Relaxed structures from a DFT study of the Si vacancy at the Si core of the basal 90° Shockley partial in SiC (P63mc)

They can include metastable forms and reference structures, such as a clean host or a free molecule. Learned potentials proposed many of the starting structures, and made any amorphous part.

The defect in the dipole's cell (C448Si447, charge -2), relaxed in r2SCAN:
895
Lattice="19.5304 -20.1947 -1.4829 17.7455 20.1947 1.5496 0 0 12.3107" pbc="T T T"
C 7.009 -2.977 -0.085
Si 5.329 -2.253 -0.102
C 19.083 -17.972 -0.025
Si 20.883 -17.348 -0.029
C 20.973 -15.454 -0.007
C 15.669 -15.431 -0.003
Si 17.443 -14.808 0
Si 22.767 -14.829 -0.002
C 17.493 -12.911 0.017
C 22.81 -12.925 0.022
Si 15.728 -12.282 0.02
Si 21.037 -12.287 0.022
Si 26.387 -12.317 0.044
C 10.431 -10.412 0.026
C 15.736 -10.398 0.036
C 21.052 -10.393 0.039
C 26.398 -10.404 0.049
Si 13.963 -9.779 0.036
Si 19.273 -9.759 0.041
Si 24.619 -9.748 0.046
C 8.65 -7.948 0.006
C 29.975 -7.838 0.047
Si 10.423 -7.356 0.038
C 31.808 -5.32 0.031
Si 6.934 -4.851 -0.033
Si 28.173 -4.577 0.032
C 33.716 -2.807 0.003
C 28.165 -2.631 0
Si 31.934 -2.151 -0.004
C 13.945 -7.898 0.052
C 19.256 -7.862 0.058
C 24.617 -7.836 0.059
Si 15.701 -7.257 0.06
Si 21.03 -7.225 0.061
Si 26.4 -7.176 0.062
C 10.415 -5.505 0.061
C 15.652 -5.372 0.082
C 20.981 -5.334 0.08
C 26.384 -5.265 0.072
Si 12.143 -4.818 0.083
Si 17.403 -4.724 0.085
Si 22.757 -4.68 0.086
C 12.088 -2.932 0.129
C 17.29 -2.832 0.106
C 22.651 -2.788 0.117
Si 15.495 -2.217 0.119
Si 20.828 -2.178 0.109
Si 26.202 -2.018 0.116
C 15.269 -0.332 0.146
C 20.611 -0.296 0.132
C 25.764 -0.293 0.145
Si 18.803 0.324 0.123
Si 24.113 0.357 0.149
Si 10.324 -2.407 0.155
Si 13.441 0.278 0.194
C 9.9 -0.573 0.451
C 8.309 -0.558 1.099
C 4.432 -2.873 1.449
Si 7.89 -2.391 1.441
C 2.921 -0.318 1.417
C 29.356 -0.181 1.419
Si 4.751 0.292 1.368
C 4.931 2.182 1.431
Si 6.773 2.766 1.438
Si 18.217 -17.337 1.515
C 23.65 -15.474 1.532
C 18.315 -15.445 1.533
Si 14.805 -14.793 1.539
Si 20.097 -14.815 1.535
Si 7.768 -7.349 1.538
C 7.78 -5.491 1.521
C 30.974 -2.753 1.538
Si 2.705 -2.213 1.454
Si 34.648 -2.184 1.536
Si 29.155 -2.07 1.517
C 34.846 -0.292 1.509
Si 36.654 0.332 1.512
Si 31.253 0.393 1.491
C 31.529 2.27 1.527
Si 33.311 2.872 1.532
Si 28.098 2.985 1.536
C 6.816 4.673 1.493
Si 29.934 5.446 1.549
C 12.208 9.772 1.55
Si 10.43 10.433 1.541
C 15.798 12.31 1.532
C 21.099 12.287 1.534
Si 17.582 12.933 1.529
Si 22.872 12.888 1.535
Si 12.238 12.973 1.529
C 17.639 14.826 1.509
C 22.907 14.767 1.512
Si 14.087 15.488 1.507
Si 19.429 15.454 1.503
C 19.545 17.351 1.473
Si 17.797 17.996 1.477
C 14.849 -12.902 1.556
C 20.146 -12.915 1.556
C 25.485 -12.95 1.576
Si 13.087 -12.272 1.556
Si 18.377 -12.285 1.558
Si 23.709 -12.296 1.566
C 13.089 -10.402 1.572
C 18.389 -10.394 1.576
C 23.725 -10.393 1.581
Si 11.313 -9.806 1.568
Si 16.613 -9.765 1.577
Si 21.944 -9.752 1.581
Si 27.291 -9.751 1.591
C 11.305 -7.941 1.578
C 16.593 -7.873 1.595
C 21.934 -7.849 1.597
C 27.297 -7.83 1.596
Si 13.057 -7.297 1.593
Si 18.358 -7.239 1.599
Si 23.715 -7.201 1.6
Si 29.081 -7.181 1.584
C 13.024 -5.421 1.618
C 18.305 -5.352 1.619
C 23.682 -5.306 1.618
C 29.095 -5.264 1.569
Si 9.544 -4.916 1.602
Si 14.759 -4.751 1.625
Si 20.068 -4.707 1.622
Si 30.91 -4.658 1.564
Si 25.468 -4.623 1.628
C 19.952 -2.817 1.642
Si 18.147 -2.199 1.645
C 10.513 2.084 1.647
C 15.951 2.202 1.644
C 21.276 2.234 1.636
C 26.431 2.441 1.604
Si 12.311 2.767 1.644
Si 17.719 2.836 1.632
Si 23.028 2.873 1.621
C 12.24 4.669 1.601
C 17.623 4.726 1.605
C 22.932 4.766 1.604
C 28.191 4.871 1.552
Si 8.625 5.284 1.559
Si 14.027 5.329 1.599
Si 19.392 5.364 1.601
Si 24.683 5.424 1.595
C 8.635 7.214 1.553
C 13.994 7.236 1.576
C 19.343 7.26 1.58
C 24.646 7.307 1.58
C 29.959 7.325 1.566
Si 12.206 7.861 1.568
Si 17.564 7.878 1.575
Si 22.877 7.893 1.578
Si 28.181 7.917 1.568
C 17.551 9.771 1.556
C 22.858 9.771 1.562
Si 15.777 10.407 1.55
Si 21.091 10.397 1.555
Si 26.399 10.38 1.566
C 9.559 -3.085 1.666
C 14.659 -2.858 1.655
C 25.401 -2.727 1.685
Si 12.875 -2.26 1.678
Si 23.55 -2.135 1.657
C 17.942 -0.314 1.661
C 23.307 -0.264 1.708
Si 16.128 0.309 1.675
Si 21.492 0.345 1.673
C 12.585 -0.377 1.76
Si 10.712 0.185 1.89
Si 7.49 0.206 2.748
C 5.615 -0.359 2.878
C 19.086 -17.971 3.05
Si 20.884 -17.348 3.047
Si 6.934 -4.851 3.045
C 7.009 -2.977 2.993
Si 5.329 -2.253 2.975
C 32.171 -0.263 3.004
Si 2.057 0.32 2.964
Si 33.982 0.347 3.038
Si 28.486 0.487 2.959
C 7.683 2.104 2.967
C 2.229 2.211 2.986
Si 4.045 2.824 2.979
Si 5.925 5.33 3.034
C 14.969 14.842 3.049
C 20.286 14.81 3.046
Si 22.067 15.424 3.042
Si 16.769 15.467 3.044
C 16.881 17.365 3.021
C 20.974 -15.453 3.07
C 15.676 -15.428 3.073
Si 17.447 -14.805 3.075
Si 22.767 -14.829 3.075
C 17.495 -12.909 3.094
C 22.811 -12.924 3.1
Si 15.73 -12.279 3.095
Si 21.037 -12.287 3.099
Si 26.387 -12.317 3.122
C 10.43 -10.41 3.105
C 15.736 -10.396 3.112
C 21.053 -10.391 3.116
C 26.399 -10.403 3.127
Si 13.963 -9.778 3.113
Si 19.273 -9.758 3.118
Si 24.619 -9.748 3.124
C 8.65 -7.946 3.083
C 13.945 -7.897 3.13
C 19.256 -7.862 3.135
C 24.619 -7.835 3.136
C 29.974 -7.836 3.128
Si 10.423 -7.355 3.116
Si 15.701 -7.257 3.137
Si 21.031 -7.225 3.138
Si 26.403 -7.18 3.138
C 10.415 -5.505 3.139
C 26.398 -5.272 3.15
C 31.807 -5.319 3.107
Si 28.201 -4.61 3.116
C 33.717 -2.809 3.079
C 28.23 -2.696 3.093
Si 31.937 -2.15 3.068
C 34.176 2.235 3.061
C 28.914 2.339 3.084
Si 9.546 2.69 3.138
Si 25.64 2.948 3.117
Si 30.684 2.906 3.071
C 9.528 4.623 3.117
C 14.941 4.708 3.144
C 20.286 4.74 3.143
C 25.553 4.843 3.147
C 30.784 4.796 3.088
Si 11.323 5.293 3.13
Si 16.718 5.352 3.139
Si 22.047 5.38 3.136
Si 27.303 5.461 3.091
C 11.311 7.215 3.108
C 16.674 7.251 3.117
C 22 7.271 3.119
C 27.299 7.333 3.106
Si 9.53 7.862 3.093
Si 14.888 7.871 3.112
Si 20.227 7.883 3.115
Si 25.523 7.911 3.114
C 9.537 9.781 3.081
C 14.883 9.77 3.092
C 20.208 9.77 3.097
C 25.513 9.778 3.107
Si 13.105 10.414 3.086
Si 18.44 10.404 3.091
Si 23.74 10.387 3.098
C 13.125 12.325 3.07
C 18.456 12.301 3.071
C 23.74 12.263 3.079
Si 14.916 12.946 3.067
Si 20.233 12.92 3.069
C 15.652 -5.373 3.159
C 20.981 -5.335 3.156
Si 12.143 -4.818 3.161
Si 17.403 -4.725 3.161
Si 22.756 -4.68 3.158
C 12.088 -2.932 3.207
C 17.289 -2.833 3.182
C 22.648 -2.791 3.181
Si 10.323 -2.407 3.233
Si 15.494 -2.218 3.195
Si 20.827 -2.183 3.179
Si 26.392 -2.042 3.19
C 15.268 -0.333 3.222
C 20.619 -0.301 3.194
Si 18.808 0.324 3.193
Si 24.297 0.433 3.164
C 13.253 2.17 3.195
C 18.626 2.216 3.173
C 23.914 2.281 3.169
Si 15.031 2.816 3.178
Si 20.386 2.851 3.164
Si 13.44 0.278 3.271
C 26.516 -0.186 3.394
C 9.9 -0.573 3.529
C 8.309 -0.558 4.178
C 29.542 -0.203 4.44
Si 4.75 0.292 4.445
C 4.431 -2.873 4.526
Si 7.89 -2.391 4.519
Si 2.705 -2.213 4.531
C 2.92 -0.318 4.494
Si 31.337 0.381 4.533
C 4.931 2.182 4.509
Si 6.773 2.766 4.516
C 19.545 17.351 4.55
C 17.989 19.892 4.53
Si 18.225 -17.335 4.592
C 23.65 -15.474 4.61
C 18.319 -15.442 4.61
Si 14.826 -14.773 4.617
Si 20.1 -14.813 4.612
C 14.857 -12.889 4.634
C 20.147 -12.914 4.634
Si 13.089 -12.272 4.635
Si 18.378 -12.283 4.635
Si 23.709 -12.296 4.644
C 13.089 -10.402 4.649
Si 11.314 -9.805 4.646
Si 7.768 -7.348 4.616
C 7.78 -5.491 4.599
Si 30.921 -4.665 4.649
C 30.998 -2.767 4.628
Si 34.651 -2.185 4.611
Si 29.205 -2.065 4.603
C 34.852 -0.292 4.577
Si 36.657 0.332 4.585
C 31.555 2.27 4.595
Si 33.327 2.875 4.601
Si 28.148 3.026 4.638
C 6.816 4.673 4.571
C 28.174 4.879 4.637
Si 8.625 5.284 4.637
Si 29.937 5.449 4.63
C 8.635 7.214 4.631
C 29.954 7.324 4.644
Si 12.206 7.861 4.645
Si 28.178 7.921 4.645
C 12.208 9.772 4.627
C 17.551 9.772 4.633
C 22.857 9.772 4.639
Si 10.43 10.433 4.62
Si 15.777 10.407 4.628
Si 21.091 10.398 4.632
Si 26.399 10.382 4.644
C 15.798 12.31 4.609
C 21.099 12.287 4.612
Si 17.582 12.933 4.606
Si 22.871 12.889 4.613
Si 12.238 12.974 4.606
C 17.639 14.826 4.586
C 22.907 14.767 4.589
Si 14.087 15.488 4.585
Si 19.429 15.454 4.58
Si 17.797 17.996 4.553
C 25.485 -12.95 4.653
C 18.389 -10.393 4.653
C 23.725 -10.393 4.659
Si 16.614 -9.764 4.655
Si 21.944 -9.752 4.659
Si 27.291 -9.751 4.669
C 11.305 -7.941 4.655
C 16.593 -7.873 4.673
C 21.934 -7.849 4.674
C 27.298 -7.829 4.675
Si 13.058 -7.296 4.67
Si 18.359 -7.239 4.677
Si 23.716 -7.202 4.677
Si 29.083 -7.181 4.67
C 13.024 -5.421 4.696
C 18.305 -5.352 4.696
C 23.682 -5.305 4.691
C 29.101 -5.262 4.664
Si 9.544 -4.916 4.679
Si 14.76 -4.751 4.703
Si 20.068 -4.708 4.697
Si 25.467 -4.627 4.686
C 9.558 -3.085 4.744
C 14.659 -2.858 4.732
C 19.951 -2.817 4.714
C 25.4 -2.722 4.703
Si 18.146 -2.2 4.72
Si 23.549 -2.141 4.703
C 17.943 -0.315 4.73
C 23.372 -0.257 4.707
Si 16.128 0.309 4.749
Si 21.51 0.347 4.705
C 10.513 2.084 4.725
C 15.951 2.202 4.72
C 21.281 2.233 4.703
C 26.426 2.394 4.745
Si 12.311 2.767 4.721
Si 17.719 2.836 4.706
Si 23.027 2.875 4.7
C 12.24 4.669 4.679
C 17.622 4.726 4.681
C 22.932 4.765 4.68
Si 14.026 5.329 4.676
Si 19.391 5.364 4.676
Si 24.676 5.435 4.667
C 13.994 7.236 4.653
C 19.342 7.259 4.656
C 24.644 7.313 4.659
Si 17.564 7.879 4.652
Si 22.874 7.896 4.655
Si 12.875 -2.26 4.755
C 12.585 -0.377 4.837
Si 10.711 0.185 4.968
Si 26.705 0.567 5.068
Si 7.489 0.206 5.826
C 5.614 -0.359 5.956
Si 2.057 0.321 6.042
Si 28.847 0.572 5.993
C 7.682 2.104 6.045
C 19.088 -17.97 6.129
Si 20.886 -17.347 6.125
C 20.975 -15.453 6.148
Si 6.934 -4.851 6.123
C 7.009 -2.976 6.071
Si 5.329 -2.253 6.053
Si 31.957 -2.151 6.149
C 32.21 -0.264 6.078
Si 34.005 0.348 6.114
C 2.229 2.212 6.064
C 34.187 2.238 6.137
Si 4.045 2.824 6.056
Si 30.764 2.955 6.148
Si 5.925 5.33 6.111
C 13.126 12.325 6.147
C 18.456 12.301 6.148
Si 14.916 12.945 6.144
Si 20.233 12.92 6.146
C 14.97 14.841 6.126
C 20.286 14.81 6.124
Si 22.067 15.424 6.119
Si 16.77 15.467 6.121
C 16.883 17.365 6.097
C 15.685 -15.423 6.152
Si 17.454 -14.802 6.154
Si 22.768 -14.829 6.153
C 17.497 -12.907 6.172
C 22.811 -12.924 6.177
Si 15.733 -12.275 6.175
Si 21.038 -12.286 6.176
Si 26.387 -12.317 6.199
C 10.43 -10.409 6.182
C 15.737 -10.393 6.191
C 21.052 -10.391 6.193
C 26.398 -10.403 6.204
Si 13.963 -9.778 6.191
Si 19.273 -9.758 6.195
Si 24.619 -9.748 6.201
C 8.65 -7.945 6.161
C 13.945 -7.897 6.207
C 19.256 -7.861 6.213
C 24.618 -7.833 6.214
C 29.976 -7.838 6.209
Si 10.423 -7.355 6.194
Si 15.701 -7.257 6.214
Si 21.03 -7.224 6.216
Si 26.402 -7.176 6.214
C 10.415 -5.504 6.217
C 15.652 -5.372 6.237
C 20.981 -5.334 6.232
C 26.388 -5.259 6.224
C 31.813 -5.324 6.188
Si 12.144 -4.817 6.238
Si 17.403 -4.724 6.238
Si 22.756 -4.68 6.231
Si 28.182 -4.58 6.195
C 22.652 -2.785 6.243
C 33.729 -2.813 6.159
C 28.176 -2.615 6.172
Si 20.826 -2.18 6.248
C 20.631 -0.296 6.247
C 18.623 2.216 6.245
C 29.024 2.425 6.157
Si 9.546 2.69 6.215
Si 20.381 2.849 6.238
C 9.528 4.623 6.194
C 14.941 4.708 6.221
C 20.284 4.738 6.218
C 25.542 4.848 6.219
C 30.814 4.829 6.165
Si 11.323 5.293 6.208
Si 16.718 5.351 6.215
Si 22.042 5.381 6.213
Si 27.297 5.472 6.18
C 11.311 7.215 6.186
C 16.674 7.251 6.194
C 21.998 7.272 6.196
C 27.294 7.337 6.185
Si 9.531 7.861 6.171
Si 14.888 7.87 6.189
Si 20.225 7.883 6.192
Si 25.519 7.917 6.192
C 9.538 9.781 6.16
C 14.883 9.77 6.17
C 20.208 9.77 6.174
C 25.512 9.782 6.185
Si 13.105 10.414 6.163
Si 18.439 10.404 6.169
Si 23.739 10.389 6.176
C 23.739 12.265 6.157
C 12.088 -2.931 6.285
C 17.289 -2.832 6.258
Si 10.324 -2.407 6.311
Si 15.495 -2.218 6.272
Si 26.233 -2.072 6.274
C 15.268 -0.333 6.297
Si 13.44 0.278 6.347
Si 18.809 0.325 6.257
Si 24.082 0.372 6.322
C 13.253 2.17 6.272
C 23.873 2.265 6.261
Si 15.031 2.816 6.254
Si 25.572 2.984 6.255
C 25.845 -0.233 6.47
C 9.9 -0.573 6.607
C 8.309 -0.558 7.255
C 29.633 -0.198 7.532
Si 4.749 0.292 7.524
C 4.431 -2.873 7.604
Si 7.89 -2.391 7.596
Si 2.704 -2.213 7.609
C 2.918 -0.317 7.573
Si 31.403 0.384 7.621
C 4.93 2.182 7.587
Si 6.773 2.766 7.593
C 6.816 4.673 7.649
C 19.546 17.351 7.628
Si 17.798 17.996 7.631
C 17.989 19.892 7.607
Si 18.228 -17.334 7.673
C 23.65 -15.474 7.688
C 18.321 -15.442 7.69
Si 14.823 -14.778 7.694
Si 20.101 -14.813 7.691
C 14.855 -12.892 7.71
C 20.148 -12.914 7.712
C 25.485 -12.95 7.731
Si 13.088 -12.272 7.714
Si 18.379 -12.283 7.714
Si 23.709 -12.296 7.722
C 13.089 -10.402 7.727
C 18.389 -10.393 7.731
C 23.724 -10.393 7.736
Si 11.314 -9.805 7.724
Si 16.614 -9.763 7.733
Si 21.942 -9.753 7.737
Si 27.291 -9.75 7.746
C 11.305 -7.94 7.733
C 27.298 -7.827 7.75
Si 7.768 -7.348 7.694
Si 13.058 -7.296 7.748
Si 29.08 -7.175 7.744
C 7.78 -5.491 7.676
C 29.095 -5.246 7.734
Si 30.921 -4.663 7.724
C 30.998 -2.766 7.699
Si 34.656 -2.185 7.692
Si 29.205 -2.052 7.678
C 34.858 -0.291 7.662
Si 36.661 0.333 7.666
C 31.583 2.276 7.678
Si 33.347 2.881 7.684
Si 28.163 3.027 7.703
C 28.176 4.88 7.711
Si 8.625 5.284 7.715
Si 29.943 5.454 7.707
C 8.635 7.214 7.709
C 13.995 7.236 7.731
C 19.342 7.259 7.733
C 24.642 7.313 7.734
C 29.953 7.327 7.722
Si 12.207 7.86 7.723
Si 17.563 7.878 7.73
Si 22.87 7.897 7.732
Si 28.177 7.924 7.725
C 12.208 9.772 7.705
C 17.551 9.771 7.711
C 22.856 9.773 7.717
Si 10.431 10.432 7.699
Si 15.777 10.407 7.705
Si 21.09 10.399 7.71
Si 26.399 10.384 7.722
C 15.798 12.309 7.686
C 21.098 12.288 7.69
Si 17.582 12.933 7.684
Si 22.871 12.889 7.691
Si 12.241 12.971 7.686
C 17.64 14.826 7.663
C 22.907 14.767 7.667
Si 14.093 15.485 7.664
Si 19.429 15.454 7.658
C 16.593 -7.872 7.751
C 21.931 -7.851 7.752
Si 18.358 -7.239 7.755
Si 23.71 -7.206 7.755
C 13.025 -5.421 7.773
C 18.305 -5.351 7.773
C 23.67 -5.311 7.77
Si 9.544 -4.916 7.757
Si 14.76 -4.75 7.781
Si 20.068 -4.706 7.774
Si 25.452 -4.645 7.776
C 9.558 -3.085 7.821
C 14.661 -2.857 7.81
C 19.953 -2.814 7.788
C 25.358 -2.755 7.805
Si 12.876 -2.26 7.833
Si 18.147 -2.198 7.795
Si 23.502 -2.151 7.803
C 17.943 -0.313 7.801
C 23.224 -0.276 7.836
Si 16.128 0.309 7.823
Si 21.439 0.34 7.812
C 10.514 2.084 7.802
C 15.949 2.202 7.796
C 21.254 2.233 7.787
C 26.429 2.399 7.792
Si 12.311 2.767 7.799
Si 17.717 2.835 7.783
Si 22.995 2.879 7.789
C 12.241 4.669 7.756
C 17.621 4.726 7.758
C 22.921 4.768 7.758
Si 14.027 5.328 7.754
Si 19.389 5.363 7.753
Si 24.665 5.439 7.752
C 12.587 -0.377 7.914
Si 10.712 0.185 8.045
Si 26.624 0.547 8.022
Si 7.489 0.206 8.903
C 5.614 -0.359 9.033
Si 28.811 0.547 9.018
C 7.009 -2.977 9.148
Si 5.329 -2.253 9.131
Si 2.054 0.321 9.123
C 7.682 2.104 9.123
C 2.227 2.212 9.143
Si 4.044 2.824 9.135
C 19.084 -17.971 9.212
Si 20.884 -17.347 9.206
C 20.974 -15.453 9.227
C 15.681 -15.426 9.228
Si 17.45 -14.804 9.232
Si 22.767 -14.829 9.231
C 17.496 -12.908 9.249
C 8.65 -7.947 9.239
Si 6.934 -4.851 9.201
C 33.728 -2.814 9.235
C 28.169 -2.611 9.241
Si 31.954 -2.151 9.229
C 32.221 -0.264 9.177
Si 34.01 0.348 9.203
C 34.194 2.239 9.222
C 29.001 2.397 9.22
Si 30.752 2.941 9.222
C 30.807 4.819 9.24
Si 5.925 5.33 9.189
Si 9.53 7.861 9.248
C 9.537 9.78 9.237
C 14.884 9.77 9.248
Si 13.106 10.413 9.242
Si 18.439 10.404 9.247
C 13.127 12.323 9.227
C 18.456 12.302 9.226
C 23.739 12.264 9.234
Si 14.918 12.944 9.223
Si 20.232 12.92 9.224
C 14.973 14.839 9.205
C 20.285 14.811 9.202
Si 22.067 15.424 9.197
Si 16.772 15.467 9.2
C 16.887 17.364 9.176
C 22.811 -12.924 9.255
Si 15.732 -12.277 9.252
Si 21.037 -12.287 9.255
Si 26.387 -12.317 9.277
C 10.43 -10.411 9.26
C 15.737 -10.395 9.268
C 21.052 -10.393 9.272
C 26.399 -10.402 9.282
Si 13.964 -9.777 9.269
Si 19.273 -9.759 9.274
Si 24.619 -9.748 9.279
C 13.946 -7.896 9.285
C 19.254 -7.863 9.291
C 24.617 -7.836 9.291
C 29.974 -7.834 9.283
Si 10.423 -7.355 9.272
Si 15.702 -7.256 9.293
Si 21.027 -7.226 9.294
Si 26.402 -7.181 9.292
C 10.415 -5.504 9.294
C 15.653 -5.371 9.315
C 20.975 -5.337 9.311
C 26.389 -5.274 9.3
C 31.811 -5.323 9.265
Si 12.144 -4.817 9.316
Si 17.404 -4.723 9.317
Si 22.748 -4.685 9.318
Si 28.178 -4.577 9.27
C 17.293 -2.83 9.337
C 22.631 -2.796 9.339
Si 20.813 -2.179 9.336
C 20.578 -0.299 9.344
Si 18.787 0.324 9.345
C 18.612 2.216 9.327
C 23.863 2.266 9.326
Si 9.546 2.69 9.293
Si 15.032 2.816 9.332
Si 20.368 2.852 9.323
Si 25.567 2.974 9.331
C 9.528 4.623 9.272
C 14.942 4.708 9.299
C 20.278 4.741 9.297
C 25.541 4.844 9.286
Si 11.323 5.293 9.286
Si 16.719 5.351 9.294
Si 22.037 5.383 9.295
Si 27.295 5.469 9.259
C 11.311 7.215 9.264
C 16.675 7.251 9.272
C 21.996 7.274 9.273
C 27.293 7.335 9.262
Si 14.889 7.87 9.267
Si 20.223 7.884 9.27
Si 25.519 7.918 9.269
C 20.207 9.771 9.252
C 25.512 9.782 9.261
Si 23.739 10.389 9.254
C 12.088 -2.931 9.362
Si 10.324 -2.407 9.389
Si 15.497 -2.217 9.35
Si 26.214 -2.069 9.357
C 15.273 -0.332 9.376
Si 13.442 0.278 9.425
Si 24.047 0.369 9.399
C 13.254 2.17 9.35
C 25.829 -0.218 9.478
C 9.901 -0.573 9.685
C 8.309 -0.558 10.333
C 29.584 -0.2 10.602
Si 4.75 0.292 10.601
C 4.431 -2.873 10.682
Si 7.89 -2.391 10.674
Si 2.704 -2.213 10.687
C 2.92 -0.317 10.651
Si 31.36 0.383 10.7
C 4.93 2.182 10.665
Si 6.773 2.766 10.671
C 6.816 4.673 10.726
C 17.64 14.826 10.743
C 22.907 14.767 10.745
Si 14.092 15.485 10.741
Si 19.429 15.454 10.736
C 19.545 17.352 10.707
Si 17.797 17.997 10.711
C 17.984 19.893 10.691
Si 18.216 -17.337 10.754
C 23.65 -15.474 10.766
C 18.314 -15.444 10.769
Si 14.816 -14.782 10.77
Si 20.097 -14.815 10.77
C 14.855 -12.895 10.787
C 20.146 -12.915 10.79
C 25.485 -12.95 10.809
Si 13.088 -12.273 10.791
Si 18.377 -12.285 10.793
Si 23.709 -12.296 10.8
C 13.089 -10.402 10.803
C 18.388 -10.394 10.809
C 23.724 -10.393 10.814
Si 11.314 -9.806 10.802
Si 16.613 -9.765 10.812
Si 21.942 -9.754 10.814
Si 27.291 -9.75 10.825
C 11.305 -7.941 10.811
C 16.593 -7.873 10.829
C 21.929 -7.854 10.83
C 27.297 -7.827 10.83
Si 7.768 -7.349 10.771
Si 13.058 -7.296 10.826
Si 18.358 -7.239 10.833
Si 23.709 -7.208 10.834
Si 29.079 -7.175 10.82
C 7.78 -5.491 10.754
C 23.667 -5.319 10.85
C 29.092 -5.25 10.808
Si 9.544 -4.916 10.835
Si 30.916 -4.662 10.799
Si 25.45 -4.649 10.847
C 30.991 -2.766 10.772
Si 34.649 -2.184 10.772
Si 29.19 -2.056 10.757
C 34.842 -0.29 10.756
Si 36.652 0.333 10.753
C 31.569 2.272 10.754
Si 33.335 2.878 10.762
Si 28.141 3.01 10.778
C 12.241 4.669 10.834
C 17.622 4.726 10.838
C 22.921 4.768 10.833
C 28.172 4.87 10.783
Si 8.625 5.284 10.792
Si 14.027 5.328 10.832
Si 19.39 5.364 10.835
Si 24.667 5.438 10.829
Si 29.936 5.447 10.784
C 8.635 7.214 10.786
C 13.994 7.236 10.809
C 19.342 7.259 10.813
C 24.641 7.315 10.807
C 29.953 7.323 10.799
Si 12.206 7.861 10.801
Si 17.564 7.878 10.809
Si 22.872 7.897 10.809
Si 28.177 7.92 10.804
C 12.208 9.773 10.783
C 17.551 9.771 10.789
C 22.855 9.773 10.794
Si 10.43 10.434 10.775
Si 15.777 10.407 10.784
Si 21.09 10.399 10.788
Si 26.398 10.382 10.8
C 15.799 12.309 10.765
C 21.098 12.288 10.767
Si 17.582 12.933 10.762
Si 22.871 12.889 10.769
Si 12.24 12.972 10.763
C 13.025 -5.421 10.851
C 18.304 -5.351 10.852
Si 14.76 -4.75 10.858
Si 20.068 -4.706 10.856
C 9.559 -3.085 10.899
C 14.661 -2.856 10.888
C 19.953 -2.815 10.878
C 25.356 -2.781 10.873
Si 12.877 -2.26 10.91
Si 18.147 -2.197 10.88
Si 23.515 -2.136 10.886
C 17.94 -0.313 10.894
C 23.197 -0.267 10.912
Si 16.127 0.309 10.909
Si 21.433 0.342 10.888
C 10.514 2.084 10.88
C 15.949 2.202 10.877
C 21.252 2.235 10.862
C 26.409 2.397 10.856
Si 12.312 2.767 10.877
Si 17.717 2.835 10.866
Si 23.001 2.875 10.871
C 12.587 -0.377 10.992
Si 10.713 0.185 11.123
Si 26.556 0.534 11.101
Si 7.49 0.206 11.98
C 5.614 -0.359 12.111
Si 28.695 0.55 12.083
Si 2.056 0.32 12.199
C 7.683 2.104 12.2
C 2.228 2.211 12.221
Si 4.045 2.824 12.212
C 32.145 -0.26 12.278
Si 33.97 0.348 12.293
C 34.172 2.237 12.304
C 28.984 2.389 12.289
Si 30.725 2.936 12.295
C 9.528 4.623 12.35
C 30.803 4.815 12.315
Si 5.925 5.33 12.267
Si 27.295 5.457 12.34
C 11.311 7.215 12.341
C 27.297 7.33 12.339
Si 9.53 7.861 12.326
Si 14.889 7.87 12.345
Si 20.226 7.883 12.349
Si 25.522 7.909 12.347
C 9.537 9.78 12.314
C 14.883 9.77 12.325
C 20.208 9.77 12.33
C 25.512 9.777 12.339
Si 13.105 10.414 12.32
Si 18.44 10.404 12.324
Si 23.74 10.387 12.331
C 13.126 12.325 12.304
C 18.456 12.301 12.304
C 23.74 12.263 12.312
Si 14.917 12.945 12.301
Si 20.233 12.92 12.302
C 14.971 14.841 12.284
C 20.286 14.81 12.28
Si 22.067 15.424 12.275
Si 16.77 15.467 12.278
C 16.882 17.366 12.255
C 13.253 2.17 12.429
C 18.62 2.217 12.409
C 23.87 2.262 12.397
Si 9.546 2.69 12.371
Si 15.032 2.816 12.412
Si 20.38 2.85 12.403
Si 25.592 2.956 12.432
C 14.941 4.708 12.377
C 20.284 4.74 12.378
C 25.537 4.85 12.352
Si 11.323 5.293 12.363
Si 16.719 5.351 12.373
Si 22.045 5.381 12.373
C 16.674 7.251 12.35
C 21.999 7.272 12.352
C 17.988 19.892 13.767
